Relaxed structures from a DFT study of an adlayer of CH3O on Si-terminated CoSi2(111)

They can include metastable forms and reference structures, such as a clean host or a free molecule. Learned potentials proposed many of the starting structures, and made any amorphous part.

A slab (C6Co36H18O6Si72), relaxed in rev-vdW-DF2 with the first 54 atoms held:
138
Lattice="11.3475 0 0 -5.6737 9.8272 0 0 0 27.5" pbc="T T F"
Si 0 2.184 6
Si 3.783 2.184 6
Si 7.565 2.184 6
Si -1.891 5.46 6
Si 1.891 5.46 6
Si 5.674 5.46 6
Si -3.782 8.735 6
Si 0 8.735 6
Si 3.783 8.735 6
Co 1.891 1.092 6.772
Co 5.674 1.092 6.772
Co 9.456 1.092 6.772
Co 0 4.368 6.772
Co 3.783 4.368 6.772
Co 7.565 4.368 6.772
Co -1.891 7.643 6.772
Co 1.891 7.643 6.772
Co 5.674 7.643 6.772
Si 0 0 7.544
Si 3.783 0 7.544
Si 7.565 0 7.544
Si -1.891 3.276 7.544
Si 1.891 3.276 7.544
Si 5.674 3.276 7.544
Si -3.783 6.552 7.544
Si 0 6.552 7.544
Si 3.783 6.552 7.544
Si 1.891 1.092 9.088
Si 5.674 1.092 9.088
Si 9.456 1.092 9.088
Si 0 4.368 9.088
Si 3.783 4.368 9.088
Si 7.565 4.368 9.088
Si -1.891 7.643 9.088
Si 1.891 7.643 9.088
Si 5.674 7.643 9.088
Co 0 0 9.861
Co 3.783 0 9.861
Co 7.565 0 9.861
Co -1.891 3.276 9.861
Co 1.891 3.276 9.861
Co 5.674 3.276 9.861
Co -3.783 6.552 9.861
Co 0 6.552 9.861
Co 3.783 6.552 9.861
Si 0 2.184 10.633
Si 3.783 2.184 10.633
Si 7.565 2.184 10.633
Si -1.891 5.46 10.633
Si 1.891 5.46 10.633
Si 5.674 5.46 10.633
Si -3.782 8.735 10.633
Si 0 8.735 10.633
Si 3.783 8.735 10.633
Si -1.868 3.26 12.172
Si 1.912 3.263 12.172
Si 5.696 3.264 12.186
Si -3.76 6.535 12.186
Si 0.02 6.544 12.169
Si 3.806 6.537 12.184
Si -5.653 9.815 12.171
Si -1.868 9.815 12.169
Si 1.908 9.814 12.169
Co 5.693 5.448 12.943
Co 0.019 2.171 12.98
Co 3.801 2.179 12.963
Co 7.584 2.177 12.96
Co -1.875 5.443 12.96
Co 1.914 5.449 12.959
Co -3.765 8.72 12.957
Co 0.016 8.726 12.982
Co 3.803 8.721 12.955
Si 1.909 1.079 13.617
Si 5.687 1.083 13.634
Si 9.466 1.08 13.619
Si 0.016 4.363 13.613
Si -1.877 7.634 13.632
Si 1.903 7.639 13.63
Si 3.794 4.36 13.673
Si 7.58 4.359 13.674
Si 5.687 7.639 13.669
Si 5.684 5.457 15.239
Si 0.006 2.178 15.341
Si 3.78 2.198 15.302
Si 7.576 2.196 15.299
Si -1.888 5.439 15.299
Si 1.917 5.45 15.297
Si -3.791 8.728 15.295
Si 0.006 8.735 15.339
Si 3.803 8.737 15.291
Co 1.9 1.08 15.852
Co 5.677 1.111 15.892
Co 9.45 1.095 15.865
Co 0.02 4.379 15.853
Co -1.903 7.631 15.889
Co 1.909 7.636 15.887
Co 3.804 4.379 15.97
Co 7.56 4.374 15.972
Co 5.675 7.63 15.966
Si 5.679 3.283 16.613
Si 3.786 6.557 16.613
Si 7.558 6.555 16.603
Si 11.329 0.002 16.691
Si -1.87 3.28 16.689
Si 1.886 3.267 16.679
Si -0.003 6.568 16.665
Si -1.881 9.825 16.661
Si 1.881 9.825 16.67
O 7.459 0.062 18.331
O -0.067 0.178 18.347
O 1.937 3.04 18.321
O -1.697 3.446 18.334
O 0.111 6.578 18.325
O -1.948 9.73 18.323
H 3.832 1.83 19.127
H -1.616 5.734 19.148
H 3.441 8.867 19.101
H 5.351 0.859 19.225
H 7.982 2.527 19.211
H 2.117 4.936 19.197
H -1.524 7.534 19.209
H 1.865 8.005 19.229
H -4.024 9.173 19.199
C 4.252 0.826 19.287
C -0.949 6.599 19.289
H 5.856 8.141 19.269
C 2.361 8.986 19.281
C -5.116 9.176 19.331
H 9.552 1.687 19.44
C 9.062 2.67 19.38
C 1.644 3.956 19.376
H 0.557 4.093 19.465
H 3.949 0.463 20.28
H 9.214 3.219 20.321
H 2.043 3.523 20.305
H -0.483 6.537 20.284
H 2.211 9.423 20.28
H -5.366 9.596 20.317

A slab (C6Co36H18O6Si72), relaxed in rev-vdW-DF2 with the first 54 atoms held:
138
Lattice="11.3475 0 0 -5.6737 9.8272 0 0 0 27.5" pbc="T T F"
Si 0 2.184 6
Si 3.783 2.184 6
Si 7.565 2.184 6
Si -1.891 5.46 6
Si 1.891 5.46 6
Si 5.674 5.46 6
Si -3.782 8.735 6
Si 0 8.735 6
Si 3.783 8.735 6
Co 1.891 1.092 6.772
Co 5.674 1.092 6.772
Co 9.456 1.092 6.772
Co 0 4.368 6.772
Co 3.783 4.368 6.772
Co 7.565 4.368 6.772
Co -1.891 7.643 6.772
Co 1.891 7.643 6.772
Co 5.674 7.643 6.772
Si 0 0 7.544
Si 3.783 0 7.544
Si 7.565 0 7.544
Si -1.891 3.276 7.544
Si 1.891 3.276 7.544
Si 5.674 3.276 7.544
Si -3.783 6.552 7.544
Si 0 6.552 7.544
Si 3.783 6.552 7.544
Si 1.891 1.092 9.088
Si 5.674 1.092 9.088
Si 9.456 1.092 9.088
Si 0 4.368 9.088
Si 3.783 4.368 9.088
Si 7.565 4.368 9.088
Si -1.891 7.643 9.088
Si 1.891 7.643 9.088
Si 5.674 7.643 9.088
Co 0 0 9.861
Co 3.783 0 9.861
Co 7.565 0 9.861
Co -1.891 3.276 9.861
Co 1.891 3.276 9.861
Co 5.674 3.276 9.861
Co -3.783 6.552 9.861
Co 0 6.552 9.861
Co 3.783 6.552 9.861
Si 0 2.184 10.633
Si 3.783 2.184 10.633
Si 7.565 2.184 10.633
Si -1.891 5.46 10.633
Si 1.891 5.46 10.633
Si 5.674 5.46 10.633
Si -3.782 8.735 10.633
Si 0 8.735 10.633
Si 3.783 8.735 10.633
Si 0.012 0.007 12.136
Si 3.793 0.002 12.136
Si 7.586 0.001 12.137
Si -1.874 3.3 12.133
Si 1.904 3.298 12.134
Si 5.688 3.29 12.142
Si 0.018 6.577 12.144
Si -3.772 6.576 12.151
Si 3.799 6.577 12.154
Co 0.014 2.226 13.004
Co 3.79 2.215 12.982
Co 7.585 2.216 12.984
Co -1.882 5.497 13.013
Co 1.911 5.493 13.014
Co 5.686 5.479 12.994
Co -3.779 8.762 13.039
Co 0.017 8.763 13.031
Co 3.801 8.759 13.046
Si 1.898 1.111 13.512
Si 5.685 1.11 13.503
Si 9.475 1.111 13.512
Si 0.011 4.392 13.524
Si 7.584 4.376 13.547
Si 3.788 4.372 13.553
Si 5.683 7.645 13.591
Si -1.877 7.665 13.557
Si 1.9 7.657 13.584
Si 3.78 1.406 15.242
Si 7.605 1.402 15.228
Si 5.687 4.683 15.206
Si 0.023 1.386 15.266
Si -1.854 4.658 15.263
Si 1.889 4.667 15.269
Si -3.777 7.953 15.293
Si 0.013 7.953 15.318
Si 3.793 7.955 15.308
Co 1.919 0.281 15.592
Co 5.691 0.312 15.59
Co 9.479 0.289 15.595
Co 0.019 3.545 15.601
Co 3.8 3.577 15.707
Co 7.578 3.569 15.691
Co -1.888 6.829 15.652
Co 1.903 6.832 15.71
Co 5.685 6.831 15.751
Si 5.694 2.473 16.455
Si 3.781 5.765 16.527
Si 7.593 5.765 16.495
Si 1.881 2.423 16.611
Si 9.488 2.438 16.62
Si 0.002 5.72 16.614
Si -1.86 9.026 16.607
Si 1.895 9.08 16.606
Si 5.682 9.072 16.624
O 1.713 9.255 18.244
O 1.915 2.249 18.262
O 9.516 2.371 18.277
O -0.163 5.618 18.262
O -1.755 8.951 18.26
O 5.565 9.155 18.266
H 5.359 0.491 18.911
H -4.251 7.883 18.936
H 7.796 3.316 19.002
H 2.417 4.147 18.995
C 4.332 0.169 19.148
H 3.644 1.025 19.086
H -2.031 4.269 19.129
H 1.509 6.521 19.128
H 3.244 8.13 19.134
C 1.782 3.277 19.242
C 8.881 3.259 19.196
H -0.012 7.467 19.211
C -4.816 8.78 19.242
H 9.078 0.077 19.273
H 0.735 3.603 19.313
C 0.417 6.457 19.259
C 2.687 9.072 19.273
H -4.111 9.607 19.406
H 2.111 2.86 20.206
H 9.046 2.856 20.206
H 0.196 6.005 20.238
H 5.991 8.563 20.177
H 2.144 9.034 20.23
H -1.361 9.582 20.168

A slab (C6Co36H18O6Si72), relaxed in rev-vdW-DF2 with the first 54 atoms held:
138
Lattice="11.3475 0 0 -5.6737 9.8272 0 0 0 27.5" pbc="T T F"
Si 0 2.184 6
Si 3.783 2.184 6
Si 7.565 2.184 6
Si -1.891 5.46 6
Si 1.891 5.46 6
Si 5.674 5.46 6
Si -3.782 8.735 6
Si 0 8.735 6
Si 3.783 8.735 6
Co 1.891 1.092 6.772
Co 5.674 1.092 6.772
Co 9.456 1.092 6.772
Co 0 4.368 6.772
Co 3.783 4.368 6.772
Co 7.565 4.368 6.772
Co -1.891 7.643 6.772
Co 1.891 7.643 6.772
Co 5.674 7.643 6.772
Si 0 0 7.544
Si 3.783 0 7.544
Si 7.565 0 7.544
Si -1.891 3.276 7.544
Si 1.891 3.276 7.544
Si 5.674 3.276 7.544
Si -3.783 6.552 7.544
Si 0 6.552 7.544
Si 3.783 6.552 7.544
Si 1.891 1.092 9.088
Si 5.674 1.092 9.088
Si 9.456 1.092 9.088
Si 0 4.368 9.088
Si 3.783 4.368 9.088
Si 7.565 4.368 9.088
Si -1.891 7.643 9.088
Si 1.891 7.643 9.088
Si 5.674 7.643 9.088
Co 0 0 9.861
Co 3.783 0 9.861
Co 7.565 0 9.861
Co -1.891 3.276 9.861
Co 1.891 3.276 9.861
Co 5.674 3.276 9.861
Co -3.783 6.552 9.861
Co 0 6.552 9.861
Co 3.783 6.552 9.861
Si 0 2.184 10.633
Si 3.783 2.184 10.633
Si 7.565 2.184 10.633
Si -1.891 5.46 10.633
Si 1.891 5.46 10.633
Si 5.674 5.46 10.633
Si -3.782 8.735 10.633
Si 0 8.735 10.633
Si 3.783 8.735 10.633
Si -1.871 3.262 12.171
Si 1.914 3.262 12.169
Si 5.691 3.262 12.169
Si -3.76 6.538 12.17
Si 0.022 6.539 12.171
Si 3.807 6.541 12.186
Si -5.654 9.812 12.186
Si -1.87 9.819 12.169
Si 1.915 9.812 12.186
Co 3.801 8.724 12.947
Co 0.014 2.169 12.961
Co 3.799 2.174 12.983
Co 7.585 2.168 12.958
Co -1.872 5.448 12.973
Co 1.913 5.453 12.96
Co 5.694 5.454 12.961
Co -3.768 8.722 12.958
Co 0.022 8.723 12.961
Si 1.905 1.084 13.631
Si 5.685 1.084 13.633
Si 0.018 4.358 13.611
Si 3.798 4.359 13.633
Si 7.577 4.356 13.61
Si -1.879 7.638 13.61
Si 9.469 1.086 13.676
Si 1.902 7.634 13.676
Si 5.689 7.634 13.678
Si 3.794 8.727 15.244
Si -0.009 2.181 15.301
Si 3.79 2.178 15.341
Si 7.591 2.165 15.296
Si -1.882 5.452 15.332
Si 1.901 5.473 15.3
Si 5.696 5.467 15.299
Si -3.79 8.718 15.297
Si 0.016 8.711 15.299
Co 7.569 4.342 15.848
Co -1.898 7.649 15.848
Co 1.88 1.076 15.887
Co 5.693 1.077 15.891
Co 0.023 4.37 15.85
Co 3.792 4.382 15.89
Co 9.463 1.072 15.975
Co 1.91 7.648 15.974
Co 5.67 7.643 15.978
Si 7.57 -0.001 16.615
Si 3.782 6.553 16.616
Si 5.673 9.82 16.615
Si 3.784 0.007 16.665
Si -1.872 3.289 16.686
Si 1.901 3.267 16.663
Si 5.665 3.27 16.665
Si 7.575 6.524 16.686
Si -0.022 6.555 16.685
O 3.68 0.022 18.325
O 5.713 3.176 18.325
O 1.978 3.334 18.324
O -1.682 3.408 18.333
O 7.571 6.282 18.331
O -0.204 6.681 18.333
H 8.174 2.148 19.106
H 0.349 2.283 19.111
H 5.584 5.098 19.138
H 1.578 5.92 19.141
H -0.264 8.993 19.13
H 5.322 0.966 19.209
H 1.942 1.441 19.207
H 4.069 4.12 19.205
H -4.019 8.189 19.172
C 4.745 0.031 19.283
C 1.43 2.414 19.276
C 5.166 4.089 19.285
C 8.75 3.05 19.37
C 0.502 5.996 19.369
C -3.533 7.221 19.379
H 0.089 4.985 19.496
H -2.45 7.38 19.493
H 8.053 3.881 19.55
H 1.593 2.846 20.275
H 9.339 2.852 20.279
H 5.453 3.721 20.282
H 0.368 6.573 20.297
H 7.401 6.797 20.305
H -1.389 9.787 20.28

A slab (C6Co36H18O6Si72), relaxed in rev-vdW-DF2 with the first 54 atoms held:
138
Lattice="11.3475 0 0 -5.6737 9.8272 0 0 0 27.5" pbc="T T F"
Si 0 2.184 6
Si 3.783 2.184 6
Si 7.565 2.184 6
Si -1.891 5.46 6
Si 1.891 5.46 6
Si 5.674 5.46 6
Si -3.782 8.735 6
Si 0 8.735 6
Si 3.783 8.735 6
Co 1.891 1.092 6.772
Co 5.674 1.092 6.772
Co 9.456 1.092 6.772
Co 0 4.368 6.772
Co 3.783 4.368 6.772
Co 7.565 4.368 6.772
Co -1.891 7.643 6.772
Co 1.891 7.643 6.772
Co 5.674 7.643 6.772
Si 0 0 7.544
Si 3.783 0 7.544
Si 7.565 0 7.544
Si -1.891 3.276 7.544
Si 1.891 3.276 7.544
Si 5.674 3.276 7.544
Si -3.783 6.552 7.544
Si 0 6.552 7.544
Si 3.783 6.552 7.544
Si 1.891 1.092 9.088
Si 5.674 1.092 9.088
Si 9.456 1.092 9.088
Si 0 4.368 9.088
Si 3.783 4.368 9.088
Si 7.565 4.368 9.088
Si -1.891 7.643 9.088
Si 1.891 7.643 9.088
Si 5.674 7.643 9.088
Co 0 0 9.861
Co 3.783 0 9.861
Co 7.565 0 9.861
Co -1.891 3.276 9.861
Co 1.891 3.276 9.861
Co 5.674 3.276 9.861
Co -3.783 6.552 9.861
Co 0 6.552 9.861
Co 3.783 6.552 9.861
Si 0 2.184 10.633
Si 3.783 2.184 10.633
Si 7.565 2.184 10.633
Si -1.891 5.46 10.633
Si 1.891 5.46 10.633
Si 5.674 5.46 10.633
Si -3.782 8.735 10.633
Si 0 8.735 10.633
Si 3.783 8.735 10.633
Si -1.873 3.268 12.175
Si 1.913 3.261 12.168
Si 5.691 3.263 12.171
Si -3.754 6.535 12.175
Si 0.017 6.535 12.174
Si 3.806 6.537 12.184
Si -5.651 9.815 12.182
Si -1.871 9.82 12.17
Si 1.912 9.817 12.184
Co 3.802 8.725 12.932
Co 0.014 2.171 12.957
Co 3.8 2.175 12.982
Co 7.582 2.173 12.963
Co -1.872 5.448 12.999
Co 1.912 5.45 12.956
Co 5.696 5.454 12.959
Co -3.766 8.724 12.957
Co 0.02 8.725 12.952
Si 1.906 1.085 13.632
Si 5.683 1.084 13.641
Si 0.022 4.355 13.629
Si 3.798 4.359 13.632
Si 7.573 4.357 13.637
Si -1.878 7.644 13.628
Si 9.468 1.087 13.664
Si 1.902 7.634 13.655
Si 5.688 7.637 13.659
Si 3.791 8.732 15.224
Si -0.004 2.172 15.291
Si 3.787 2.173 15.338
Si 7.578 2.172 15.299
Si 1.892 5.458 15.292
Si 5.698 5.467 15.294
Si -3.773 8.717 15.293
Si 0.007 8.713 15.287
Si -1.878 5.44 15.368
Co 1.881 1.072 15.889
Co 5.685 1.071 15.906
Co 0.016 4.352 15.874
Co 3.795 4.381 15.891
Co 7.564 4.351 15.879
Co -1.886 7.628 15.879
Co 1.911 7.647 15.942
Co 5.665 7.648 15.946
Co 9.457 1.071 15.96
Si 3.779 6.556 16.582
Si 1.892 9.814 16.598
Si 5.666 9.823 16.598
Si -1.879 3.253 16.69
Si 1.908 3.261 16.668
Si 5.653 3.263 16.671
Si -3.784 6.564 16.685
Si 0.017 6.562 16.689
Si -1.897 9.823 16.683
O 5.768 3.188 18.332
O 2.026 3.346 18.33
O -1.877 3.438 18.349
O 7.339 6.433 18.323
O -0.08 6.513 18.35
O -2.058 9.796 18.343
H 1.468 1.465 19.069
H 5.551 5.115 19.119
H 1.612 5.565 19.132
H 5.251 0.971 19.186
H 9.407 1.544 19.245
H 7.837 2.415 19.16
H 1.622 7.358 19.229
H -0.339 9.001 19.228
C 4.667 0.047 19.313
C 1.365 2.536 19.308
C 8.921 2.531 19.312
H 4.108 4.042 19.269
C 5.207 4.085 19.302
H -2.298 5.732 19.299
C 0.988 6.457 19.297
H 0.301 2.809 19.366
C -3.072 6.506 19.404
H -2.597 7.497 19.429
H 4.195 0.042 20.306
H 1.848 2.735 20.277
H 9.105 2.963 20.307
H 5.563 3.755 20.29
H -3.641 6.345 20.332
H 0.534 6.405 20.298

A slab (C7Co36H21O7Si72), relaxed in rev-vdW-DF2 with the first 54 atoms held:
143
Lattice="11.3475 0 0 -5.6737 9.8272 0 0 0 27.5" pbc="T T F"
Si 0 2.184 6
Si 3.783 2.184 6
Si 7.565 2.184 6
Si -1.891 5.46 6
Si 1.891 5.46 6
Si 5.674 5.46 6
Si -3.782 8.735 6
Si 0 8.735 6
Si 3.783 8.735 6
Co 1.891 1.092 6.772
Co 5.674 1.092 6.772
Co 9.456 1.092 6.772
Co 0 4.368 6.772
Co 3.783 4.368 6.772
Co 7.565 4.368 6.772
Co -1.891 7.643 6.772
Co 1.891 7.643 6.772
Co 5.674 7.643 6.772
Si 0 0 7.544
Si 3.783 0 7.544
Si 7.565 0 7.544
Si -1.891 3.276 7.544
Si 1.891 3.276 7.544
Si 5.674 3.276 7.544
Si -3.783 6.552 7.544
Si 0 6.552 7.544
Si 3.783 6.552 7.544
Si 1.891 1.092 9.088
Si 5.674 1.092 9.088
Si 9.456 1.092 9.088
Si 0 4.368 9.088
Si 3.783 4.368 9.088
Si 7.565 4.368 9.088
Si -1.891 7.643 9.088
Si 1.891 7.643 9.088
Si 5.674 7.643 9.088
Co 0 0 9.861
Co 3.783 0 9.861
Co 7.565 0 9.861
Co -1.891 3.276 9.861
Co 1.891 3.276 9.861
Co 5.674 3.276 9.861
Co -3.783 6.552 9.861
Co 0 6.552 9.861
Co 3.783 6.552 9.861
Si 0 2.184 10.633
Si 3.783 2.184 10.633
Si 7.565 2.184 10.633
Si -1.891 5.46 10.633
Si 1.891 5.46 10.633
Si 5.674 5.46 10.633
Si -3.782 8.735 10.633
Si 0 8.735 10.633
Si 3.783 8.735 10.633
Si 1.894 3.261 12.136
Si 5.67 3.256 12.139
Si 9.45 3.254 12.137
Si -0.001 6.531 12.134
Si 3.776 6.529 12.139
Si 7.559 6.526 12.136
Si -1.892 9.806 12.135
Si 1.889 9.801 12.145
Si 5.669 9.804 12.146
Co -0.013 2.161 13.002
Co 3.77 2.159 13.015
Co 7.556 2.155 13.02
Co -1.909 5.431 13.012
Co 1.876 5.438 13.027
Co 5.656 5.435 13.024
Co -3.797 8.706 13.012
Co -0.015 8.706 13.02
Co 3.772 8.712 13.02
Si 1.892 1.078 13.526
Si 5.668 1.075 13.537
Si -0.003 4.354 13.528
Si 3.777 4.354 13.547
Si 7.558 4.353 13.54
Si -1.893 7.62 13.529
Si 5.676 7.617 13.547
Si 9.462 1.084 13.556
Si 1.89 7.624 13.553
Si 4.517 9.117 15.235
Si 0.722 2.599 15.257
Si 4.509 2.588 15.276
Si 8.294 2.606 15.274
Si -1.156 5.861 15.272
Si 2.618 5.866 15.313
Si 6.411 5.858 15.303
Si -3.035 9.123 15.257
Si 0.711 9.125 15.268
Co 2.626 1.492 15.61
Co 6.43 1.498 15.616
Co 0.75 4.776 15.604
Co 4.528 4.788 15.621
Co 8.321 4.776 15.609
Co -1.153 8.051 15.607
Co 2.634 8.066 15.645
Co 6.428 8.064 15.644
Co 10.196 1.493 15.684
Si 0.747 0.4 16.474
Si 8.283 0.402 16.478
Si 4.523 0.435 16.606
Si -1.122 3.725 16.618
Si 2.664 3.681 16.617
Si 6.4 3.676 16.611
Si -3.021 6.923 16.619
Si 4.522 6.943 16.609
Si 0.709 6.957 16.628
O 6.391 3.442 18.248
O 4.433 0.531 18.257
O -0.955 3.733 18.269
O 2.755 3.66 18.269
O -3.106 6.744 18.269
O 4.476 6.952 18.274
O 0.571 7.091 18.274
H 5.18 8.843 18.836
H 3.401 8.621 18.93
H -3.561 8.706 18.868
H 6.296 1.141 18.975
H 2.499 1.719 18.99
H 8.866 2.481 18.981
H 1.037 2.779 19.071
H 2.209 6.068 19.104
C 4.377 8.122 19.077
C 5.512 0.396 19.189
C 2.132 2.742 19.172
C -1.944 3.407 19.246
H 4.82 4.477 19.155
H 6.422 5.285 19.237
C -3.046 7.798 19.229
H 0.259 9.207 19.15
H 8.679 4.228 19.337
C 5.901 4.316 19.272
H 0.609 5.281 19.302
C 1.138 6.244 19.283
H -1.998 8.05 19.446
H -3.542 7.444 20.146
H 4.472 7.814 20.129
H 5.1 0.588 20.192
H 2.414 3.05 20.191
H -1.424 3.262 20.205
H 6.101 3.823 20.236
H 1.005 6.759 20.247

A slab (C7Co36H21O7Si72), relaxed in rev-vdW-DF2 with the first 54 atoms held:
143
Lattice="11.3475 0 0 -5.6737 9.8272 0 0 0 27.5" pbc="T T F"
Si 0 2.184 6
Si 3.783 2.184 6
Si 7.565 2.184 6
Si -1.891 5.46 6
Si 1.891 5.46 6
Si 5.674 5.46 6
Si -3.782 8.735 6
Si 0 8.735 6
Si 3.783 8.735 6
Co 1.891 1.092 6.772
Co 5.674 1.092 6.772
Co 9.456 1.092 6.772
Co 0 4.368 6.772
Co 3.783 4.368 6.772
Co 7.565 4.368 6.772
Co -1.891 7.643 6.772
Co 1.891 7.643 6.772
Co 5.674 7.643 6.772
Si 0 0 7.544
Si 3.783 0 7.544
Si 7.565 0 7.544
Si -1.891 3.276 7.544
Si 1.891 3.276 7.544
Si 5.674 3.276 7.544
Si -3.783 6.552 7.544
Si 0 6.552 7.544
Si 3.783 6.552 7.544
Si 1.891 1.092 9.088
Si 5.674 1.092 9.088
Si 9.456 1.092 9.088
Si 0 4.368 9.088
Si 3.783 4.368 9.088
Si 7.565 4.368 9.088
Si -1.891 7.643 9.088
Si 1.891 7.643 9.088
Si 5.674 7.643 9.088
Co 0 0 9.861
Co 3.783 0 9.861
Co 7.565 0 9.861
Co -1.891 3.276 9.861
Co 1.891 3.276 9.861
Co 5.674 3.276 9.861
Co -3.783 6.552 9.861
Co 0 6.552 9.861
Co 3.783 6.552 9.861
Si 0 2.184 10.633
Si 3.783 2.184 10.633
Si 7.565 2.184 10.633
Si -1.891 5.46 10.633
Si 1.891 5.46 10.633
Si 5.674 5.46 10.633
Si -3.782 8.735 10.633
Si 0 8.735 10.633
Si 3.783 8.735 10.633
Si 1.885 3.258 12.137
Si 5.675 3.261 12.137
Si 9.452 3.254 12.139
Si -0.002 6.524 12.135
Si 3.781 6.533 12.137
Si 7.556 6.526 12.137
Si -1.894 9.805 12.142
Si 1.895 9.805 12.136
Si 5.667 9.804 12.146
Co -0.012 2.16 13.02
Co 3.768 2.16 13.001
Co 7.555 2.158 13.019
Co -1.908 5.432 13.018
Co 1.876 5.433 13.018
Co 5.658 5.438 13.025
Co -3.798 8.709 13.009
Co -0.01 8.704 13.011
Co 3.771 8.71 13.028
Si 1.892 1.083 13.542
Si 5.675 1.078 13.52
Si -0.004 4.356 13.546
Si 3.778 4.356 13.534
Si 7.56 4.351 13.546
Si -1.892 7.617 13.525
Si 1.895 7.619 13.538
Si 9.454 1.078 13.556
Si 5.671 7.623 13.559
Si -3.051 9.113 15.219
Si 0.763 9.125 15.249
Si 0.722 2.606 15.27
Si 4.504 2.602 15.252
Si 8.292 2.591 15.287
Si -1.154 5.862 15.286
Si 2.624 5.855 15.305
Si 6.402 5.862 15.307
Si 4.496 9.127 15.283
Co 6.407 1.494 15.601
Co 0.752 4.782 15.625
Co 4.532 4.771 15.608
Co 8.315 4.792 15.615
Co 2.639 8.043 15.62
Co -1.132 8.072 15.602
Co 2.634 1.488 15.653
Co 10.205 1.499 15.653
Co 6.42 8.064 15.656
Si 4.527 0.4 16.442
Si 0.726 0.398 16.481
Si 8.302 0.431 16.618
Si -1.17 3.704 16.631
Si 2.626 3.69 16.614
Si 6.443 3.679 16.613
Si -3.019 6.945 16.602
Si 4.525 6.927 16.632
Si 0.727 6.968 16.62
O 8.336 0.481 18.276
O 6.415 3.45 18.252
O 2.503 3.646 18.269
O -1.289 3.73 18.285
O 4.555 6.781 18.289
O -3 6.946 18.262
O 0.552 7.133 18.262
H 5.343 8.646 18.843
H -3.472 8.917 18.791
H 6.475 1.177 18.923
H 2.995 1.755 19.011
H 10.21 1.785 19.033
H 4.329 2.957 19.028
H -1.745 8.442 18.987
H 0.38 2.763 19.093
H 2.154 6.098 19.142
C -2.789 8.093 19.075
H 1.085 9.235 19.131
C 7.221 0.406 19.172
C -0.716 2.789 19.199
C 3.247 2.82 19.166
H 7.883 4.609 19.183
H 6.217 5.282 19.239
C 4.669 7.856 19.221
C 6.818 4.362 19.285
H 0.548 5.316 19.282
C 1.078 6.278 19.285
H 3.684 8.305 19.417
H -2.991 7.806 20.117
H 7.607 0.595 20.185
H -0.973 3.128 20.214
H 2.965 3.111 20.189
H 6.642 3.853 20.245
H 0.912 6.787 20.247
H 5.085 7.446 20.154

A slab (C7Co36H21O7Si72), relaxed in rev-vdW-DF2 with the first 54 atoms held:
143
Lattice="11.3475 0 0 -5.6737 9.8272 0 0 0 27.5" pbc="T T F"
Si 0 2.184 6
Si 3.783 2.184 6
Si 7.565 2.184 6
Si -1.891 5.46 6
Si 1.891 5.46 6
Si 5.674 5.46 6
Si -3.782 8.735 6
Si 0 8.735 6
Si 3.783 8.735 6
Co 1.891 1.092 6.772
Co 5.674 1.092 6.772
Co 9.456 1.092 6.772
Co 0 4.368 6.772
Co 3.783 4.368 6.772
Co 7.565 4.368 6.772
Co -1.891 7.643 6.772
Co 1.891 7.643 6.772
Co 5.674 7.643 6.772
Si 0 0 7.544
Si 3.783 0 7.544
Si 7.565 0 7.544
Si -1.891 3.276 7.544
Si 1.891 3.276 7.544
Si 5.674 3.276 7.544
Si -3.783 6.552 7.544
Si 0 6.552 7.544
Si 3.783 6.552 7.544
Si 1.891 1.092 9.088
Si 5.674 1.092 9.088
Si 9.456 1.092 9.088
Si 0 4.368 9.088
Si 3.783 4.368 9.088
Si 7.565 4.368 9.088
Si -1.891 7.643 9.088
Si 1.891 7.643 9.088
Si 5.674 7.643 9.088
Co 0 0 9.861
Co 3.783 0 9.861
Co 7.565 0 9.861
Co -1.891 3.276 9.861
Co 1.891 3.276 9.861
Co 5.674 3.276 9.861
Co -3.783 6.552 9.861
Co 0 6.552 9.861
Co 3.783 6.552 9.861
Si 0 2.184 10.633
Si 3.783 2.184 10.633
Si 7.565 2.184 10.633
Si -1.891 5.46 10.633
Si 1.891 5.46 10.633
Si 5.674 5.46 10.633
Si -3.782 8.735 10.633
Si 0 8.735 10.633
Si 3.783 8.735 10.633
Si 9.451 3.248 12.136
Si 1.89 3.257 12.135
Si 5.666 3.252 12.138
Si 0.003 6.529 12.135
Si 3.779 6.528 12.147
Si 7.561 6.528 12.144
Si -1.889 9.812 12.136
Si 1.888 9.806 12.139
Si 5.665 9.807 12.138
Co -0.019 2.157 13.015
Co 3.766 2.163 13.022
Co 7.548 2.157 13.022
Co -1.902 5.429 13.011
Co 1.88 5.432 13.028
Co 5.662 5.435 13.015
Co -3.797 8.711 12.998
Co -0.011 8.71 13.016
Co 3.771 8.711 13.023
Si 1.886 1.077 13.525
Si 5.668 1.077 13.543
Si 0.002 4.345 13.531
Si 7.567 4.341 13.536
Si -1.891 7.629 13.519
Si 1.888 7.628 13.548
Si 9.45 1.081 13.55
Si 3.783 4.347 13.56
Si 5.676 7.636 13.551
Si 6.41 5.841 15.227
Si 0.733 2.576 15.283
Si 4.507 2.586 15.305
Si 8.301 2.589 15.301
Si -1.13 5.848 15.252
Si 2.61 5.849 15.28
Si -3.066 9.148 15.253
Si 0.724 9.142 15.278
Si 4.505 9.16 15.276
Co 2.64 1.491 15.594
Co 6.421 1.516 15.612
Co 10.203 1.51 15.631
Co 0.751 4.769 15.61
Co 8.327 4.794 15.62
Co -1.159 8.046 15.599
Co 2.64 8.047 15.638
Co 4.534 4.787 15.659
Co 6.412 8.041 15.671
Si 4.502 6.949 16.486
Si -3.037 6.952 16.457
Si 0.734 0.43 16.619
Si 4.549 0.403 16.609
Si 8.274 0.416 16.619
Si 2.622 3.644 16.623
Si -1.119 3.688 16.63
Si 6.429 3.667 16.605
Si 0.738 6.986 16.611
O 4.504 0.181 18.248
O 0.611 0.436 18.277
O 8.102 0.395 18.267
O 2.674 3.455 18.27
O 6.486 3.663 18.268
O -1.083 3.865 18.278
O 0.784 7.065 18.265
H 7.441 5.395 18.938
H 5.648 5.49 18.854
H -1.097 7.718 18.901
H 2.941 5.418 18.97
H 4.171 9.365 19.046
H -3.248 9.545 19.037
C 6.503 4.827 19.084
H 2.703 8.313 19.059
H -4.613 8.377 19.058
H 5.991 1.299 19.194
H -0.93 2.007 19.217
H 4.343 2.02 19.231
H 8.766 2.716 19.185
C 2.437 4.473 19.242
H -0.734 5.975 19.197
C -0.315 6.993 19.179
C 3.08 9.341 19.186
C -4.332 9.438 19.187
C 4.918 1.084 19.284
C -1.509 2.939 19.287
H 1.358 4.664 19.337
H 6.436 4.502 20.134
H 4.718 0.58 20.243
H 2.838 4.113 20.201
H 0.075 7.253 20.175
H 2.839 9.694 20.2
H -4.597 9.76 20.205
H -1.322 3.417 20.26
